Relaxed structures: Pb2ZnO2Br2

In Pb2ZnO2Br2, a fraction x of the Br atoms was replaced by Cl. Every composition used one cell of 7 atoms with 2 of these sites, and the atoms and the lattice relaxed.

Pb2ZnO2Br2 (C2/m), relaxed in rVV10 (VASP):
{"group": "C2/m", "cell": {"a": 11.745, "b": 3.965, "c": 7.872, "beta": 121.51}, "sites": [["Br", "4i", 0.0664, 0.5, 0.3178], ["O", "4i", 0.1789, 0, 0.0605], ["Pb", "4i", 0.1914, 0, 0.7637], ["Zn", "2a", 0, 0, 0]]}

Pb2ZnO2Br2 (C2/m), relaxed in rVV10+U (our DFT code):
{"group": "C2/m", "cell": {"a": 11.791, "b": 3.949, "c": 7.839, "beta": 121.53}, "sites": [["Br", "4i", 0.0655, 0.5, 0.3133], ["O", "4i", 0.1799, 0, 0.0611], ["Pb", "4i", 0.1914, 0, 0.7639], ["Zn", "2a", 0, 0, 0]]}

Pb2ZnO2Br2 (C2/m), relaxed in vdW-DF3-opt2 (Quantum ESPRESSO):
{"group": "C2/m", "cell": {"a": 11.596, "b": 3.909, "c": 7.788, "beta": 121.56}, "sites": [["Br", "4i", 0.0653, 0.5, 0.3126], ["O", "4i", 0.1796, 0, 0.0605], ["Pb", "4i", 0.1905, 0, 0.7643], ["Zn", "2a", 0, 0, 0]]}

Pb2ZnO2BrCl (Cm), relaxed in rVV10 (VASP):
{"group": "Cm", "cell": {"a": 11.669, "b": 3.929, "c": 7.71, "beta": 121.35}, "sites": [["Br", "2a", 0.0656, 0.5, 0.3203], ["Cl", "2a", 0.4376, 0, 0.699], ["O", "2a", 0.1795, 0, 0.0602], ["O", "2a", 0.32, 0.5, 0.9358], ["Pb", "2a", 0.1907, 0, 0.7575], ["Pb", "2a", 0.3096, 0.5, 0.2413], ["Zn", "2a", 0.497, 0.5, 0.9859]]}

Pb2ZnO2BrCl (Cm), relaxed in rVV10+U (our DFT code):
{"group": "Cm", "cell": {"a": 11.72, "b": 3.913, "c": 7.687, "beta": 121.41}, "sites": [["Br", "2a", 0.0649, 0.5, 0.3158], ["Cl", "2a", 0.4382, 0, 0.7033], ["O", "2a", 0.1803, 0, 0.0607], ["O", "2a", 0.3191, 0.5, 0.9355], ["Pb", "2a", 0.1908, 0, 0.758], ["Pb", "2a", 0.3097, 0.5, 0.241], ["Zn", "2a", 0.497, 0.5, 0.9857]]}

Pb2ZnO2BrCl (Cm), relaxed in vdW-DF3-opt2 (Quantum ESPRESSO):
{"group": "Cm", "cell": {"a": 11.528, "b": 3.873, "c": 7.641, "beta": 121.41}, "sites": [["Br", "2a", 0.0647, 0.5, 0.3145], ["Cl", "2a", 0.4386, 0, 0.7043], ["O", "2a", 0.1801, 0, 0.0598], ["O", "2a", 0.3192, 0.5, 0.9358], ["Pb", "2a", 0.1898, 0, 0.7584], ["Pb", "2a", 0.3103, 0.5, 0.24], ["Zn", "2a", 0.4972, 0.5, 0.987]]}

Pb2ZnO2BrCl (Cm), relaxed in LDA (CP2K):
{"group": "Cm", "cell": {"a": 11.419, "b": 3.762, "c": 7.492, "beta": 122.09}, "sites": [["Br", "2a", 0.066, 0.5, 0.3068], ["Cl", "2a", 0.438, 0, 0.7129], ["O", "2a", 0.1823, 0, 0.0604], ["O", "2a", 0.3169, 0.5, 0.9353], ["Pb", "2a", 0.187, 0, 0.7579], ["Pb", "2a", 0.313, 0.5, 0.2408], ["Zn", "2a", 0.4968, 0.5, 0.9859]]}

Pb2ZnO2Cl2 (C2/m), relaxed in rVV10 (VASP):
{"group": "C2/m", "cell": {"a": 11.583, "b": 3.895, "c": 7.5, "beta": 121.35}, "sites": [["Cl", "4i", 0.0624, 0.5, 0.3058], ["O", "4i", 0.1811, 0, 0.0649], ["Pb", "4i", 0.1889, 0, 0.7501], ["Zn", "2a", 0, 0, 0]]}

Pb2ZnO2Cl2 (C2/m), relaxed in rVV10+U (our DFT code):
{"group": "C2/m", "cell": {"a": 11.637, "b": 3.879, "c": 7.488, "beta": 121.44}, "sites": [["Cl", "4i", 0.0617, 0.5, 0.301], ["O", "4i", 0.1819, 0, 0.0652], ["Pb", "4i", 0.1889, 0, 0.7508], ["Zn", "2a", 0, 0, 0]]}

Pb2ZnO2Cl2 (C2/m), relaxed in vdW-DF3-opt2 (Quantum ESPRESSO):
{"group": "C2/m", "cell": {"a": 11.444, "b": 3.839, "c": 7.446, "beta": 121.33}, "sites": [["Cl", "4i", 0.061, 0.5, 0.2997], ["O", "4i", 0.1817, 0, 0.0645], ["Pb", "4i", 0.1884, 0, 0.7519], ["Zn", "2a", 0, 0, 0]]}
